Relaxed structures from a DFT study of SOCl2 adsorbed on bare monoclinic ZrO2(-111)

They can include metastable forms and reference structures, such as a clean host or a free molecule. Learned potentials proposed many of the starting structures, and made any amorphous part.

A slab (Cl2O73SZr36), relaxed in r2SCAN+rVV10 with the first 36 atoms held:
112
Lattice="11.9703 0 0 -4.9808 11.1149 0 0 0 30" pbc="T T F"
O 8.003 3.232 5
O 2.352 6.937 5
O -3.298 10.642 5
O 10.682 0.442 5.446
O 5.032 4.147 5.446
O -0.619 7.852 5.446
O 4.436 0.532 5.537
O -1.214 4.237 5.537
O 5.106 7.942 5.537
O 8.232 0.659 5.926
Zr 9.528 2.347 5.899
O 2.582 4.364 5.926
Zr 3.877 6.052 5.899
O -3.069 8.069 5.926
Zr -1.773 9.757 5.899
O 1.8 2.027 6.142
O 8.12 5.732 6.142
O 2.47 9.437 6.142
Zr 3.832 2.599 6.155
Zr -1.819 6.304 6.155
Zr 4.501 10.009 6.155
Zr 6.307 0.128 6.431
Zr 0.589 0.353 6.428
Zr 0.657 3.833 6.431
Zr 6.909 4.058 6.428
Zr 6.976 7.538 6.431
Zr 1.258 7.763 6.428
O 5.876 2.143 6.948
O 0.226 5.848 6.948
O 6.546 9.553 6.948
O -0.562 2.257 7.149
O 5.758 5.962 7.149
O 0.108 9.667 7.149
O 8.593 3.098 7.498
O 2.943 6.803 7.498
O -2.708 10.508 7.498
O 3.768 2.932 8.134
O -1.877 6.653 8.14
O 4.44 10.365 8.14
O 6.69 0.203 8.519
O 1.038 3.922 8.506
O 7.364 7.62 8.514
O 0.24 0.299 8.735
O 6.564 4.007 8.736
O 0.917 7.72 8.737
Zr 5.553 2.067 9.059
Zr -0.115 5.772 9.05
Zr 6.206 9.481 9.05
O -1.405 4.181 9.22
O 4.929 7.879 9.215
O 4.264 0.467 9.275
Zr -0.272 2.294 9.283
Zr 6.048 5.991 9.292
Zr 0.383 9.7 9.324
Zr 8.608 3.59 9.534
Zr 2.972 7.296 9.487
Zr -2.69 11.008 9.509
O 9.749 1.722 9.597
O 4.082 5.435 9.567
O -1.578 9.129 9.573
Zr 2.798 3.836 9.746
Zr 8.453 0.152 9.767
Zr -2.853 7.53 9.762
O 1.783 1.883 10.062
O 8.104 5.583 10.08
O 2.472 9.295 10.078
O 7.302 1.972 10.3
O 1.647 5.693 10.29
O -4.005 9.387 10.304
O 4.572 3.008 10.633
O -1.064 6.679 10.67
O 5.233 10.357 10.668
O -0.238 2.831 11.288
O 6.053 6.448 11.325
O 0.393 10.03 11.38
O 3.248 7.349 11.632
O 8.859 3.615 11.692
O -2.384 11.034 11.661
O 2.464 3.768 11.837
O 8.098 0.025 11.873
O -3.194 7.44 11.858
Zr 2.197 9.16 12.254
Zr 1.406 1.854 12.365
Zr 7.754 5.504 12.384
Zr 2.033 5.766 12.381
Zr -3.623 9.444 12.387
Zr 7.673 2.021 12.483
O 0.239 0.149 12.633
O 5.662 1.442 12.614
Zr 4.502 3.286 12.62
O 6.53 3.815 12.736
Zr -1.129 7.005 12.656
Zr 5.197 10.705 12.651
O 0.113 5.246 12.849
O 0.935 7.588 12.768
Zr -1.194 3.548 12.891
Zr 5.15 7.221 12.936
O 6.443 8.924 12.898
Zr -0.639 11.005 12.888
O 9.695 1.627 13.135
O 3.276 1.779 13.307
O 3.903 5.378 13.257
O -2.329 5.452 13.341
O -1.736 9.049 13.264
O 3.986 9.123 13.342
O 0.341 2.682 13.789
O 6.674 6.349 13.813
O 1.17 10.121 13.867
O 4.559 0.092 15.119
Cl 7.451 1.386 15.08
S 0.944 10.683 15.449
Cl 5.726 0.291 17.608

A slab (Cl2O73SZr36), relaxed in r2SCAN+rVV10 with the first 36 atoms held:
112
Lattice="11.9703 0 0 -4.9808 11.1149 0 0 0 30" pbc="T T F"
O 8.003 3.232 5
O 2.352 6.937 5
O -3.298 10.642 5
O 10.682 0.442 5.446
O 5.032 4.147 5.446
O -0.619 7.852 5.446
O 4.436 0.532 5.537
O -1.214 4.237 5.537
O 5.106 7.942 5.537
O 8.232 0.659 5.926
Zr 9.528 2.347 5.899
O 2.582 4.364 5.926
Zr 3.877 6.052 5.899
O -3.069 8.069 5.926
Zr -1.773 9.757 5.899
O 1.8 2.027 6.142
O 8.12 5.732 6.142
O 2.47 9.437 6.142
Zr 3.832 2.599 6.155
Zr -1.819 6.304 6.155
Zr 4.501 10.009 6.155
Zr 6.307 0.128 6.431
Zr 0.589 0.353 6.428
Zr 0.657 3.833 6.431
Zr 6.909 4.058 6.428
Zr 6.976 7.538 6.431
Zr 1.258 7.763 6.428
O 5.876 2.143 6.948
O 0.226 5.848 6.948
O 6.546 9.553 6.948
O -0.562 2.257 7.149
O 5.758 5.962 7.149
O 0.108 9.667 7.149
O 8.593 3.098 7.498
O 2.943 6.803 7.498
O -2.708 10.508 7.498
O 3.771 2.944 8.142
O -1.879 6.652 8.138
O 4.435 10.34 8.135
O 6.686 0.217 8.507
O 1.045 3.912 8.515
O 7.357 7.615 8.517
O 0.245 0.302 8.735
O 6.564 4.013 8.735
O 0.911 7.709 8.735
Zr -0.11 5.773 9.05
Zr 5.534 2.067 9.051
Zr 6.221 9.478 9.059
O 4.245 0.475 9.226
O -1.388 4.173 9.225
Zr -0.273 2.284 9.293
Zr 6.031 5.993 9.318
O 4.934 7.877 9.276
Zr 0.397 9.703 9.283
Zr 8.621 3.591 9.488
Zr 2.962 7.301 9.513
Zr -2.693 11 9.537
O 9.729 1.732 9.559
O 4.071 5.421 9.567
O -1.554 9.132 9.59
Zr 8.447 0.134 9.746
Zr 2.798 3.821 9.767
Zr -2.847 7.561 9.756
O 1.784 1.876 10.088
O 8.111 5.59 10.071
O 2.452 9.293 10.066
O 7.297 1.989 10.292
O 1.648 5.679 10.306
O -4.001 9.383 10.304
O 5.246 10.438 10.627
O 4.585 2.974 10.674
O -1.08 6.656 10.659
O -0.275 2.717 11.333
O 0.421 10.227 11.292
O 6.022 6.316 11.381
O 8.9 3.644 11.635
O 3.277 7.322 11.664
O -2.451 11.014 11.698
O 8.111 0.061 11.838
O -3.196 7.429 11.843
O 2.458 3.734 11.866
Zr 7.836 5.463 12.251
Zr 1.429 1.787 12.395
Zr 7.68 2.063 12.383
Zr 2.032 5.739 12.389
Zr 2.074 9.258 12.362
Zr -3.641 9.41 12.48
Zr -1.124 7.001 12.642
O 0.912 7.555 12.639
O 6.305 8.861 12.571
Zr 5.166 10.693 12.617
Zr 4.52 3.295 12.661
O 0.213 0.092 12.79
O 5.758 1.536 12.85
O 6.58 3.883 12.766
Zr -1.174 3.516 12.936
O 0.114 5.216 12.882
Zr 5.035 7.286 12.906
Zr -0.531 10.947 12.897
O -1.62 9.028 13.154
O 3.317 1.74 13.345
O 9.545 1.674 13.263
O 3.912 5.349 13.284
O 3.94 9.182 13.311
O -2.345 5.437 13.352
O 0.349 2.647 13.818
O 6.847 6.475 13.833
O 1.01 10.087 13.79
O 8.102 8.457 14.53
S 7.471 7.331 15.265
Cl 5.3 7.807 15.586
Cl 7.877 8.313 17.3

A slab (Cl2O73SZr36), relaxed in r2SCAN+rVV10 with the first 36 atoms held:
112
Lattice="11.9703 0 0 -4.9808 11.1149 0 0 0 30" pbc="T T F"
O 8.003 3.232 5
O 2.352 6.937 5
O -3.298 10.642 5
O 10.682 0.442 5.446
O 5.032 4.147 5.446
O -0.619 7.852 5.446
O 4.436 0.532 5.537
O -1.214 4.237 5.537
O 5.106 7.942 5.537
O 8.232 0.659 5.926
Zr 9.528 2.347 5.899
O 2.582 4.364 5.926
Zr 3.877 6.052 5.899
O -3.069 8.069 5.926
Zr -1.773 9.757 5.899
O 1.8 2.027 6.142
O 8.12 5.732 6.142
O 2.47 9.437 6.142
Zr 3.832 2.599 6.155
Zr -1.819 6.304 6.155
Zr 4.501 10.009 6.155
Zr 6.307 0.128 6.431
Zr 0.589 0.353 6.428
Zr 0.657 3.833 6.431
Zr 6.909 4.058 6.428
Zr 6.976 7.538 6.431
Zr 1.258 7.763 6.428
O 5.876 2.143 6.948
O 0.226 5.848 6.948
O 6.546 9.553 6.948
O -0.562 2.257 7.149
O 5.758 5.962 7.149
O 0.108 9.667 7.149
O 8.593 3.098 7.498
O 2.943 6.803 7.498
O -2.708 10.508 7.498
O 3.777 2.952 8.139
O -1.879 6.667 8.139
O 4.445 10.368 8.139
O 6.696 0.217 8.51
O 1.043 3.916 8.509
O 7.362 7.622 8.513
O 0.242 0.303 8.739
O 6.565 4.009 8.737
O 0.91 7.713 8.737
Zr 5.543 2.062 9.049
Zr -0.114 5.774 9.046
Zr 6.213 9.483 9.065
O 4.247 0.474 9.201
O -1.401 4.179 9.196
O 4.923 7.88 9.215
Zr -0.277 2.29 9.29
Zr 6.042 5.993 9.283
Zr 0.396 9.705 9.285
Zr 8.618 3.612 9.515
Zr 2.965 7.309 9.508
Zr -2.688 11.009 9.523
O 9.739 1.731 9.608
O 4.084 5.421 9.589
O -1.554 9.132 9.61
Zr 8.46 0.125 9.765
Zr 2.799 3.827 9.755
Zr -2.857 7.546 9.764
O 1.78 1.886 10.076
O 8.098 5.605 10.083
O 2.457 9.299 10.069
O 7.299 1.982 10.301
O 1.639 5.674 10.293
O -3.999 9.386 10.305
O 4.574 2.946 10.673
O -1.095 6.642 10.668
O 5.229 10.363 10.67
O -0.251 2.816 11.309
O 6.048 6.457 11.314
O 0.449 10.252 11.291
O 3.25 7.321 11.633
O 8.897 3.661 11.656
O -2.389 11.046 11.672
O 8.127 0.061 11.877
O 2.469 3.753 11.859
O -3.197 7.469 11.878
Zr 1.43 1.832 12.373
Zr 7.686 2.084 12.377
Zr 7.768 5.55 12.38
Zr 2.021 5.758 12.369
Zr 2.105 9.251 12.365
Zr -3.574 9.477 12.428
O 0.221 0.152 12.603
Zr -1.128 7.011 12.646
O 0.903 7.573 12.634
Zr 4.513 3.296 12.654
O 6.546 3.895 12.702
Zr 5.164 10.726 12.685
O 6.376 8.93 12.801
O 5.769 1.554 12.89
Zr -1.186 3.551 12.913
O 0.116 5.24 12.91
Zr 5.07 7.227 12.86
Zr -0.495 10.966 12.895
O -1.615 9.057 13.168
O 9.549 1.698 13.274
O 3.899 5.377 13.279
O 3.967 9.117 13.336
O 3.315 1.751 13.355
O -2.343 5.459 13.367
O 0.332 2.647 13.804
O 6.665 6.427 13.827
O 1.032 10.084 13.795
O -3.82 9.002 14.724
S 6.773 8.68 15.13
Cl 5.878 10.667 15.462
Cl 7.045 8.155 17.116

A slab (Cl2O73SZr36), relaxed in r2SCAN+rVV10 with the first 36 atoms held:
112
Lattice="11.9703 0 0 -4.9808 11.1149 0 0 0 30" pbc="T T F"
O 8.003 3.232 5
O 2.352 6.937 5
O -3.298 10.642 5
O 10.682 0.442 5.446
O 5.032 4.147 5.446
O -0.619 7.852 5.446
O 4.436 0.532 5.537
O -1.214 4.237 5.537
O 5.106 7.942 5.537
O 8.232 0.659 5.926
Zr 9.528 2.347 5.899
O 2.582 4.364 5.926
Zr 3.877 6.052 5.899
O -3.069 8.069 5.926
Zr -1.773 9.757 5.899
O 1.8 2.027 6.142
O 8.12 5.732 6.142
O 2.47 9.437 6.142
Zr 3.832 2.599 6.155
Zr -1.819 6.304 6.155
Zr 4.501 10.009 6.155
Zr 6.307 0.128 6.431
Zr 0.589 0.353 6.428
Zr 0.657 3.833 6.431
Zr 6.909 4.058 6.428
Zr 6.976 7.538 6.431
Zr 1.258 7.763 6.428
O 5.876 2.143 6.948
O 0.226 5.848 6.948
O 6.546 9.553 6.948
O -0.562 2.257 7.149
O 5.758 5.962 7.149
O 0.108 9.667 7.149
O 8.593 3.098 7.498
O 2.943 6.803 7.498
O -2.708 10.508 7.498
O 3.777 2.97 8.135
O -1.874 6.664 8.137
O 4.449 10.378 8.138
O 6.695 0.218 8.511
O 1.044 3.921 8.511
O 7.366 7.625 8.508
O 0.242 0.306 8.739
O 6.562 4.009 8.739
O 0.911 7.716 8.736
Zr -0.108 5.772 9.047
Zr 6.211 9.48 9.048
Zr 5.537 2.073 9.061
O 4.247 0.47 9.18
O -1.404 4.179 9.196
O 4.916 7.885 9.172
Zr -0.274 2.297 9.289
Zr 6.04 5.998 9.287
Zr 0.393 9.707 9.285
Zr 8.617 3.599 9.517
Zr 2.969 7.324 9.51
Zr -2.682 11.023 9.518
O 9.748 1.724 9.616
O 4.101 5.433 9.632
O -1.559 9.133 9.61
Zr -2.848 7.545 9.75
Zr 8.447 0.132 9.76
Zr 2.809 3.827 9.765
O 1.777 1.896 10.073
O 8.102 5.593 10.07
O 2.447 9.311 10.065
O 7.306 1.978 10.296
O 1.651 5.689 10.291
O -4.005 9.39 10.296
O 4.526 2.902 10.667
O -1.087 6.644 10.666
O 5.229 10.333 10.675
O -0.232 2.842 11.305
O 6.107 6.601 11.294
O 0.424 10.245 11.302
O 3.267 7.375 11.64
O 8.924 3.652 11.676
O -2.389 11.052 11.65
O 8.111 0.068 11.863
O 2.474 3.772 11.878
O -3.185 7.466 11.853
Zr 7.778 5.533 12.318
Zr 1.444 1.845 12.371
Zr 7.685 2.079 12.394
O 6.501 3.903 12.398
Zr 2.029 5.796 12.361
Zr 2.107 9.274 12.37
Zr -3.611 9.476 12.375
O 0.228 0.167 12.628
Zr -1.139 7.024 12.645
O 0.892 7.6 12.629
Zr 4.504 3.322 12.681
Zr 5.194 10.714 12.652
O 5.771 1.566 12.905
Zr -1.165 3.568 12.909
O 0.117 5.264 12.916
Zr 5.119 7.265 12.88
Zr -0.512 10.985 12.903
O 6.461 8.931 12.964
O 9.621 1.628 13.226
O 3.309 1.738 13.35
O 3.885 5.442 13.25
O -2.34 5.486 13.346
O -1.741 9.08 13.269
O 3.987 9.16 13.352
O 0.348 2.662 13.805
O 6.605 6.229 13.82
O 1.01 10.088 13.801
O 5.168 3.706 14.975
Cl 8.016 3.14 15.115
S 6.276 4.378 15.627
Cl 6.13 3.742 17.619

A slab (Cl2O73SZr36), relaxed in r2SCAN+rVV10 with the first 36 atoms held:
112
Lattice="11.9703 0 0 -4.9808 11.1149 0 0 0 30" pbc="T T F"
O 8.003 3.232 5
O 2.352 6.937 5
O -3.298 10.642 5
O 10.682 0.442 5.446
O 5.032 4.147 5.446
O -0.619 7.852 5.446
O 4.436 0.532 5.537
O -1.214 4.237 5.537
O 5.106 7.942 5.537
O 8.232 0.659 5.926
Zr 9.528 2.347 5.899
O 2.582 4.364 5.926
Zr 3.877 6.052 5.899
O -3.069 8.069 5.926
Zr -1.773 9.757 5.899
O 1.8 2.027 6.142
O 8.12 5.732 6.142
O 2.47 9.437 6.142
Zr 3.832 2.599 6.155
Zr -1.819 6.304 6.155
Zr 4.501 10.009 6.155
Zr 6.307 0.128 6.431
Zr 0.589 0.353 6.428
Zr 0.657 3.833 6.431
Zr 6.909 4.058 6.428
Zr 6.976 7.538 6.431
Zr 1.258 7.763 6.428
O 5.876 2.143 6.948
O 0.226 5.848 6.948
O 6.546 9.553 6.948
O -0.562 2.257 7.149
O 5.758 5.962 7.149
O 0.108 9.667 7.149
O 8.593 3.098 7.498
O 2.943 6.803 7.498
O -2.708 10.508 7.498
O 3.776 2.958 8.133
O -1.881 6.652 8.139
O 4.45 10.386 8.135
O 6.698 0.218 8.514
O 1.042 3.917 8.518
O 7.366 7.627 8.509
O 0.241 0.314 8.744
O 6.56 4.012 8.728
O 0.913 7.718 8.741
Zr 5.539 2.063 9.042
Zr -0.105 5.783 9.042
Zr 6.216 9.487 9.069
O 4.252 0.468 9.197
O -1.393 4.171 9.221
O 4.916 7.884 9.168
Zr -0.29 2.301 9.331
Zr 6.047 6.01 9.278
Zr 0.399 9.715 9.312
Zr 8.612 3.621 9.498
Zr 2.97 7.326 9.519
Zr -2.684 10.971 9.49
O 9.746 1.734 9.637
O 4.096 5.434 9.607
O -1.551 9.123 9.582
Zr 2.813 3.861 9.734
Zr 8.462 0.112 9.765
Zr -2.863 7.549 9.772
O 1.804 1.874 10.059
O 8.087 5.605 10.06
O 2.448 9.304 10.072
O 7.303 1.994 10.288
O 1.649 5.69 10.294
O -3.986 9.39 10.293
O 4.566 2.947 10.649
O -1.089 6.632 10.661
O 5.191 10.305 10.664
O 6.067 6.572 11.292
O 0.435 10.236 11.335
O -0.201 2.818 11.402
O 8.927 3.696 11.643
O -2.331 11.057 11.635
O 3.267 7.345 11.652
O 2.456 3.74 11.828
O 8.11 0.052 11.872
O -3.218 7.482 11.862
Zr 1.578 1.721 12.176
O 0.205 0.208 12.287
Zr 7.652 2.068 12.343
Zr 7.727 5.601 12.358
Zr 2.04 5.745 12.378
Zr 2.112 9.25 12.38
Zr -3.583 9.496 12.467
Zr 4.528 3.338 12.625
O 6.548 3.896 12.569
Zr -1.101 6.999 12.63
O 0.926 7.526 12.663
Zr 5.201 10.752 12.679
O 5.781 1.553 12.947
Zr -1.349 3.621 12.884
Zr 5.13 7.314 12.897
O 6.46 8.993 12.918
O 0.149 5.119 12.975
O -1.548 8.955 13.049
Zr -0.514 10.94 12.989
O 9.566 1.725 13.12
O 3.335 1.808 13.28
O 3.907 5.359 13.252
O -2.351 5.472 13.312
O 3.994 9.165 13.345
O 6.633 6.382 13.794
O 1.037 10.057 13.829
O 0.373 2.293 14.015
O 10.984 0.383 14.846
Cl -2.963 10.69 14.761
S -0.141 1.514 15.22
Cl 10.303 3.304 15.606
